Relaxed structures: I4/mmm In(110) on Fd-3m HfMo2(100)

5 cells of In(110) on 2 of HfMo2(100), with [1-13] along [001]; the film is strained by +1.9% and +0.9% in the plane and −2.4% along its normal. The learned potential PET-MAD placed the film on the substrate, for up to three pairs of terminations. DFT then relaxed up to 6 Å on each side of the interface, with the rest of the substrate held and the rest of the film rigid, and the same atoms of each slab alone.

The interface (14 Hf, 25 In and 28 Mo atoms), relaxed in r2SCAN+rVV10:
67
Lattice="5.3282 5.3282 0 -5.3282 5.3282 0 0 0 36" pbc="T T F"
Hf 0.024 2.668 6.504
Hf 0.024 7.996 6.504
Mo -2.657 4.07 7.249
Mo 2.671 4.07 7.249
Mo -2.666 6.585 7.247
Mo 2.662 6.585 7.247
Hf -5.319 5.331 8.172
Hf 0.009 5.331 8.172
Mo -1.323 2.664 9.086
Mo 1.336 2.664 9.092
Mo -1.323 7.992 9.086
Mo 1.336 7.993 9.092
Hf -2.661 5.329 10.009
Hf 2.667 5.329 10.009
Mo 0.001 1.327 10.948
Mo 0.001 3.995 10.947
Mo 0.001 6.656 10.948
Mo 0.001 9.323 10.947
Hf -2.664 2.664 11.881
Hf 2.664 2.664 11.881
Mo -3.996 5.328 12.823
Mo -1.332 5.328 12.823
Mo 1.332 5.328 12.823
Mo 3.996 5.328 12.823
Hf -0.001 2.666 13.775
Hf 0.002 7.991 13.777
Mo -2.663 4.006 14.718
Mo 2.66 4.008 14.713
Mo -2.662 6.647 14.717
Mo 2.66 6.654 14.71
Hf 0.001 0.001 15.672
Hf -0.004 5.331 15.693
Mo -1.319 2.671 16.589
Mo 1.31 2.653 16.584
Mo -1.315 7.996 16.578
Mo 1.31 7.999 16.602
Hf 2.667 5.333 17.449
Hf -2.68 5.322 17.475
Mo -0.002 1.253 18.507
Mo -0.062 9.412 18.521
Mo 0.025 4.053 18.553
Mo -0.011 6.616 18.553
In -2.649 2.649 19.138
In 2.66 2.673 19.117
In 1.895 5.365 20.51
In -1.623 5.297 20.557
In -4.605 5.295 20.992
In 0.069 2.81 21.276
In -0.145 7.855 21.257
In -2.694 2.949 22.53
In 3.401 4.646 22.912
In -2.825 6.836 22.943
In 0.248 0.394 25.13
In 1.314 3.591 25.13
In -1.883 4.656 25.13
In 2.379 6.787 25.13
In -0.818 7.853 25.13
In -0.819 2.518 27.408
In 3.444 4.649 27.408
In 0.247 5.715 27.408
In -2.95 6.78 27.408
In 1.312 8.912 27.408
In 0.247 0.389 29.708
In 1.312 3.586 29.708
In -1.885 4.652 29.708
In 2.378 6.783 29.708
In -0.819 7.849 29.708

The slab of Fd-3m HfMo2(100) alone (14 Hf and 28 Mo atoms), relaxed in r2SCAN+rVV10:
42
Lattice="5.3282 5.3282 0 -5.3282 5.3282 0 0 0 25.6" pbc="T T F"
Hf 0.024 2.668 6.847
Hf 0.024 7.996 6.847
Mo -2.657 4.07 7.592
Mo 2.671 4.07 7.592
Mo -2.666 6.585 7.59
Mo 2.662 6.585 7.59
Hf -5.319 5.331 8.515
Hf 0.009 5.331 8.515
Mo -1.323 2.664 9.429
Mo 1.336 2.664 9.435
Mo -1.323 7.992 9.429
Mo 1.336 7.993 9.435
Hf -2.661 5.329 10.351
Hf 2.667 5.329 10.351
Mo 0.001 1.327 11.29
Mo 0.001 3.995 11.289
Mo 0.001 6.656 11.29
Mo 0.001 9.323 11.289
Hf -2.664 2.664 12.224
Hf 2.664 2.664 12.224
Mo -3.996 5.328 13.166
Mo -1.332 5.328 13.166
Mo 1.332 5.328 13.166
Mo 3.996 5.328 13.166
Hf 0.001 2.663 14.101
Hf 0 7.994 14.101
Mo -2.663 4 15.055
Mo 2.663 4 15.057
Mo -2.662 6.658 15.056
Mo 2.663 6.658 15.057
Hf 0 0.001 15.965
Hf 0.001 5.329 15.97
Mo -1.354 2.665 16.974
Mo 1.354 2.665 16.974
Mo -1.355 7.992 16.973
Mo 1.356 7.992 16.973
Hf -2.666 5.328 17.843
Hf 2.666 5.33 17.844
Mo 0.001 1.105 18.686
Mo 0 4.228 18.685
Mo -0.003 6.431 18.691
Mo -0.001 9.554 18.676

The strained slab of I4/mmm In(110) alone (25 In atoms), relaxed in r2SCAN+rVV10:
25
Lattice="5.3282 5.3282 0 -5.3282 5.3282 0 0 0 22.4" pbc="T T F"
In 0.184 0.344 6.426
In 1.249 3.541 6.426
In -1.948 4.607 6.426
In 2.315 6.738 6.426
In -0.882 7.804 6.426
In -0.882 2.476 8.821
In 3.381 4.607 8.821
In 0.184 5.673 8.821
In -3.013 6.739 8.821
In 1.25 8.87 8.821
In 0.186 0.345 11.2
In 1.251 3.542 11.2
In -1.946 4.608 11.2
In 2.317 6.739 11.2
In -0.88 7.805 11.2
In -0.881 2.47 13.478
In 3.381 4.601 13.478
In 0.184 5.667 13.478
In -3.013 6.732 13.478
In 1.25 8.863 13.478
In 0.184 0.341 15.778
In 1.25 3.538 15.778
In -1.947 4.603 15.778
In 2.316 6.735 15.778
In -0.881 7.8 15.778

The interface (14 Hf, 25 In and 28 Mo atoms), relaxed in r2SCAN+rVV10:
67
Lattice="5.3282 5.3282 0 -5.3282 5.3282 0 0 0 35.84" pbc="T T F"
Mo -2.67 6.685 6.553
Mo 2.658 6.685 6.553
Hf 0.003 0.067 7.322
Hf 0.003 5.395 7.322
Mo -1.339 2.65 8.062
Mo 1.343 2.651 8.066
Mo -1.339 7.978 8.062
Mo 1.343 7.979 8.066
Hf -2.661 5.337 9.034
Hf 2.667 5.337 9.034
Mo 0.002 3.992 9.924
Mo 0.002 9.32 9.924
Mo 0.002 1.338 9.995
Mo 0.002 6.666 9.995
Hf -2.665 2.675 10.904
Hf 2.664 2.675 10.904
Mo -3.996 5.328 11.83
Mo -1.332 5.328 11.83
Mo 1.332 5.328 11.83
Mo 3.996 5.328 11.83
Hf 0 2.664 12.772
Hf 0 7.992 12.772
Mo -2.668 3.998 13.724
Mo 2.661 3.999 13.726
Mo 2.662 6.648 13.734
Mo -2.667 6.651 13.734
Hf -0.015 5.322 14.663
Hf 5.312 5.326 14.668
Mo -1.341 2.657 15.616
Mo 1.318 2.654 15.583
Mo -1.35 7.989 15.622
Mo 1.3 7.991 15.558
Hf -2.728 5.325 16.532
Hf 2.608 5.315 16.545
Mo -0.02 1.299 17.499
Mo -0.05 3.998 17.489
Mo -0.056 6.641 17.47
Mo -0.04 9.35 17.517
Hf 2.512 7.992 18.284
Hf 2.528 2.676 18.369
Mo 1.118 5.319 19.396
Mo -4.213 5.227 19.542
In -1.597 5.288 19.482
In 3.73 5.449 19.506
In -0.179 7.938 20.003
In 0.043 2.619 20.076
In 2.407 8.245 21.283
In 2.408 3.9 21.662
In -2.781 6.36 22.021
In -0.055 10.145 22.265
In 0.433 6.094 22.398
In -0.58 3 22.984
In 0.487 0.952 24.919
In 1.552 4.149 24.919
In -1.644 5.215 24.919
In 2.618 7.346 24.919
In -0.579 8.412 24.919
In -0.58 3.076 27.198
In -3.777 4.142 27.198
In 3.683 5.208 27.198
In 0.486 6.274 27.198
In -2.711 7.339 27.198
In 0.486 0.948 29.497
In 1.551 4.145 29.497
In -1.646 5.21 29.497
In 2.617 7.342 29.497
In -0.58 8.407 29.497

The interface (14 Hf, 25 In and 28 Mo atoms), relaxed in r2SCAN+rVV10:
67
Lattice="5.3282 5.3282 0 -5.3282 5.3282 0 0 0 35.84" pbc="T T F"
Mo -2.656 4.164 6.559
Mo 2.672 4.164 6.559
Mo -2.656 6.458 6.579
Mo 2.673 6.458 6.579
Hf -5.318 5.33 7.433
Hf 0.011 5.33 7.433
Mo -1.319 2.666 8.292
Mo 1.333 2.67 8.289
Mo -1.319 7.994 8.292
Mo 1.333 7.999 8.289
Hf -2.658 5.327 9.276
Hf 2.67 5.327 9.276
Mo 0.003 1.328 10.167
Mo 0.003 3.996 10.173
Mo 0.003 6.657 10.167
Mo 0.003 9.324 10.173
Hf -2.664 2.665 11.117
Hf 2.665 2.665 11.117
Mo -3.996 5.328 12.053
Mo -1.332 5.328 12.053
Mo 1.332 5.328 12.053
Mo 3.996 5.328 12.053
Hf 0 2.664 12.995
Hf 0 7.992 12.995
Mo 2.664 3.992 13.937
Mo -2.668 6.653 13.943
Mo 2.664 6.661 13.936
Mo -2.669 4.004 13.95
Hf -0.003 5.324 14.877
Hf 5.317 5.331 14.892
Mo 1.318 2.642 15.826
Mo -1.332 2.682 15.832
Mo -1.326 7.976 15.831
Mo 1.324 8.015 15.833
Hf 2.652 5.324 16.643
Hf -2.676 5.324 16.749
Mo -0.069 1.269 17.73
Mo 0.039 4.061 17.712
Mo 0.047 6.58 17.665
Mo -0.068 9.405 17.731
Hf -2.669 2.729 18.489
Hf -2.691 7.909 18.458
In 3.121 5.271 19.521
In -1.305 5.369 19.77
In -4.079 5.337 19.891
In 0.065 7.943 20.209
In 0.006 2.721 20.287
In 2.541 7.13 21.758
In 1.74 4.178 22.178
In -1.979 4.578 22.562
In 0.154 0.684 22.679
In -1.001 7.828 22.822
In -0.984 2.598 24.895
In 3.278 4.729 24.895
In 0.081 5.795 24.895
In -3.116 6.86 24.895
In 1.147 8.992 24.895
In 0.08 0.459 27.173
In 1.146 3.656 27.173
In -2.051 4.722 27.173
In 2.211 6.853 27.173
In -0.986 7.919 27.173
In -0.986 2.593 29.473
In 3.277 4.725 29.473
In 0.08 5.79 29.473
In -3.117 6.856 29.473
In 1.146 8.987 29.473
